Relaxed surfaces of SiGe2Co9 (Immm)

Miller indices refer to the conventional cell with roughly a = 4.0 Å, b = 5.6 Å, c = 11.9 Å. A slab's termination, or an adsorbate's site, needn't be the most stable one. Unless it was free, the lattice is the bulk crystal's, which may come from another functional.

A (123) slab (63 Co, 14 Ge and 7 Si atoms, net moment 97.3 μB), relaxed in r2SCAN:
84
Lattice="6.8728 0 0 0.0649 9.7432 0 0 0 26.0501" pbc="T T F"
Ge 1.117 6.397 6.863
Ge 3.453 9.66 6.862
Co 5.702 0.75 7.104
Co 1.106 1.542 7.095
Co 3.401 2.376 7.089
Si 5.683 3.174 7.086
Co 1.099 3.946 7.085
Co 3.398 4.778 7.105
Co 5.714 8.039 7.11
Co 1.129 8.856 7.106
Co 5.643 5.605 7.154
Co 3.466 7.189 7.16
Co 4.522 1.539 8.984
Co 6.853 4.774 8.979
Co 2.265 5.639 9.047
Co 6.864 7.178 9.038
Co 2.274 8.034 8.996
Co 2.274 0.688 9.081
Co 6.807 2.357 9.061
Ge 2.26 3.169 9.056
Co 4.576 3.991 9.051
Si 4.566 6.414 9.091
Co 4.514 8.848 9.061
Ge 6.857 9.638 9.067
Co 5.642 0.728 11.04
Co 1.105 1.526 11.037
Ge 5.653 3.167 11.043
Co 3.392 4.788 11.034
Co 5.699 5.594 11.011
Co 3.41 7.247 11.01
Co 5.708 8.032 11.004
Co 1.181 8.854 11.039
Si 3.468 9.643 11.039
Co 3.371 2.316 11.062
Co 1.115 3.948 11.063
Ge 1.118 6.398 11.05
Co 2.242 0.738 12.995
Co 4.516 1.54 13.026
Co 6.861 2.346 13.012
Si 2.247 3.157 13.025
Co 4.506 3.967 13.038
Co 6.85 4.774 13.024
Ge 4.567 6.419 13.009
Co 6.876 7.204 13.046
Co 2.279 8.028 13.025
Co 4.556 8.852 13.004
Ge 6.864 9.637 13.042
Co 2.251 5.576 13.055
Co 5.668 0.719 15.039
Co 1.101 1.526 15.016
Co 3.378 2.365 14.987
Ge 5.714 3.146 15.007
Co 1.123 3.998 14.988
Co 3.389 4.787 15.014
Co 5.724 5.585 15.01
Si 1.091 6.413 15.011
Co 3.378 7.202 15.011
Co 5.724 8.024 15.046
Co 1.148 8.809 15.04
Ge 3.441 9.659 15
Co 2.229 0.674 17.003
Co 6.791 2.322 16.999
Ge 2.233 3.144 16.994
Co 4.56 3.956 16.989
Co 2.219 5.625 16.969
Ge 4.575 6.418 16.983
Co 6.917 7.208 16.989
Co 4.567 8.879 17.012
Si 6.866 9.643 16.959
Co 4.514 1.539 17.071
Co 6.844 4.774 17.066
Co 2.284 8.022 17.054
Co 5.723 0.708 18.896
Co 1.095 1.535 18.945
Co 5.665 5.563 18.946
Co 3.429 7.2 18.944
Co 5.718 8.018 18.94
Co 1.092 8.867 18.89
Co 3.395 2.367 18.965
Si 5.684 3.139 18.964
Co 1.093 3.937 18.961
Co 3.388 4.771 18.955
Ge 1.105 6.397 19.188
Ge 3.442 9.659 19.187

A (001) slab (27 Co, 6 Ge and 3 Si atoms, net moment 41.5 μB), relaxed in r2SCAN:
36
Lattice="3.959 0 0 0 5.678 0 0 0 29.8493" pbc="T T F"
Ge 0 0 6.848
Co 1.979 1.479 7.1
Co 0 2.839 7.094
Co 1.979 4.199 7.1
Co 1.979 0 8.925
Co 0 1.405 8.993
Si 1.979 2.839 9.028
Co 0 4.273 8.993
Co 1.979 1.419 10.945
Co 0 2.839 10.941
Co 1.979 4.259 10.945
Ge 0 0 10.975
Ge 1.979 2.839 12.93
Co 1.979 0 12.964
Co 0 1.402 12.978
Co 0 4.276 12.978
Si 0 0 14.925
Co 1.979 1.395 14.925
Co 0 2.839 14.925
Co 1.979 4.283 14.925
Co 1.979 0 16.886
Co 0 1.402 16.871
Ge 1.979 2.839 16.919
Co 0 4.276 16.871
Ge 0 0 18.874
Co 1.979 1.419 18.904
Co 0 2.839 18.908
Co 1.979 4.259 18.904
Si 1.979 2.839 20.821
Co 1.979 0 20.924
Co 0 1.405 20.856
Co 0 4.273 20.856
Co 1.979 1.479 22.749
Co 1.979 4.199 22.749
Co 0 2.839 22.755
Ge 0 0 23.001

A (011) slab (54 Co, 12 Ge and 6 Si atoms, net moment 83.6 μB), relaxed in r2SCAN:
72
Lattice="6.8728 0 0 -2.2805 7.5825 0 0 0 29.3877" pbc="T T F"
Co 1.148 0.338 7.264
Co 3.361 1.015 7.635
Co 2.253 4.815 7.661
Ge 5.781 1.733 7.836
Ge 4.639 5.526 7.813
Co 0.137 6.245 8.346
Co 1.281 2.443 8.357
Co 3.586 3.154 8.592
Co 2.408 6.915 8.631
Co -1.043 3.823 9.145
Co 0.047 0.009 9.266
Si 2.348 0.71 9.674
Si 1.198 4.488 9.66
Co 4.634 1.391 10.023
Co 3.512 5.195 10.014
Co 0.075 2.123 10.385
Co -1.036 5.851 10.377
Co 2.378 2.779 10.804
Co 1.223 6.573 10.813
Ge 4.652 3.467 11.278
Ge 3.494 7.254 11.332
Co 1.218 0.365 11.7
Co 0.099 4.163 11.708
Co 2.4 4.857 12.138
Co 3.527 1.06 12.151
Co 5.819 1.757 12.605
Co 4.692 5.537 12.6
Ge 1.285 2.444 12.959
Ge 0.126 6.246 12.967
Co 3.564 3.138 13.452
Co 2.413 6.928 13.467
Co 0.091 0.034 13.847
Co -1.038 3.816 13.855
Co 2.41 0.723 14.287
Co 1.277 4.52 14.277
Si 4.696 1.417 14.693
Si 3.545 5.196 14.695
Co 0.091 2.093 15.111
Co -1.041 5.89 15.101
Co 2.406 2.797 15.532
Co 1.278 6.579 15.54
Co 4.677 3.474 15.936
Co 3.548 7.267 15.921
Ge 1.242 0.367 16.421
Ge 0.083 4.169 16.429
Co 3.55 1.076 16.787
Co 2.423 4.856 16.783
Co 5.841 1.756 17.249
Co 4.714 5.553 17.237
Co 1.269 2.45 17.68
Co 0.151 6.248 17.687
Ge 3.589 3.146 18.11
Ge 2.467 6.942 18.056
Co 0.145 0.04 18.575
Co -1.009 3.834 18.583
Co 2.404 0.762 19.011
Co 1.294 4.49 19.002
Co 4.729 1.418 19.374
Co 3.607 5.221 19.364
Si 0.17 2.125 19.728
Si -0.979 5.903 19.714
Co 1.322 6.604 20.122
Co 2.411 2.789 20.243
Co 4.656 3.459 20.796
Co 3.553 7.281 20.757
Co 1.232 0.368 21.041
Co 0.087 4.17 21.031
Ge 3.603 1.087 21.575
Ge 2.46 4.88 21.551
Co 5.988 1.798 21.727
Co 4.88 5.598 21.753
Co 0.221 6.275 22.123

A (112) slab (45 Co, 10 Ge and 5 Si atoms, net moment 70.1 μB), relaxed in r2SCAN with the first 22 atoms held:
60
Lattice="6.8728 0 0 1.2052 6.8162 0 0 0 28.0342" pbc="T T F"
Co 3.42 2.845 11.528
Co 5.715 3.642 11.747
Ge 1.172 4.392 12.021
Co 3.457 5.212 12.215
Co 5.73 5.951 12.476
Co 8.05 6.744 12.708
Si 2.247 0.687 12.953
Co 4.522 1.446 13.197
Co 6.842 2.24 13.429
Co 2.242 2.978 13.69
Ge 4.526 3.799 13.884
Co 6.856 4.548 14.159
Co 2.279 5.346 14.377
Co 4.575 6.143 14.596
Ge 5.7 0.076 14.87
Co 1.111 0.897 15.064
Co 3.385 1.636 15.326
Co 5.705 2.429 15.558
Si 1.107 3.188 15.802
Co 3.381 3.947 16.046
Co 5.701 4.741 16.278
Co 1.102 5.479 16.539
Co 3.488 1.74 7.136
Si 5.662 2.556 7.42
Co 1.099 3.267 7.546
Co 3.401 3.984 7.82
Co 5.679 4.833 8.054
Ge 1.187 5.62 8.067
Co 4.615 0.301 8.53
Co 3.545 6.313 8.462
Co 6.807 1.094 8.88
Ge 2.231 1.834 9.124
Co 4.565 2.686 9.478
Co 6.862 3.435 9.57
Co 2.298 4.223 9.898
Si 4.605 5.016 10.117
Co 6.884 5.742 10.338
Co 2.32 6.553 10.521
Co 3.404 0.498 10.832
Ge 5.704 1.271 11.039
Co 1.15 2.046 11.314
Ge 3.399 6.299 16.707
Co 4.48 0.247 17.025
Co 6.776 1.047 17.285
Co 2.198 1.832 17.47
Ge 4.55 2.584 17.701
Co 6.876 3.404 17.922
Co 2.285 4.127 18.204
Co 4.589 4.967 18.392
Si 6.882 5.734 18.559
Co 2.304 6.463 18.815
Co 3.284 0.481 19.276
Co 5.564 1.218 19.452
Ge 1.026 1.995 19.762
Co 3.382 2.767 19.819
Co 5.672 3.566 20.019
Co 1.081 4.392 20.206
Ge 3.444 5.124 20.63
Co 5.855 5.889 20.597
Co 1.217 6.651 20.851
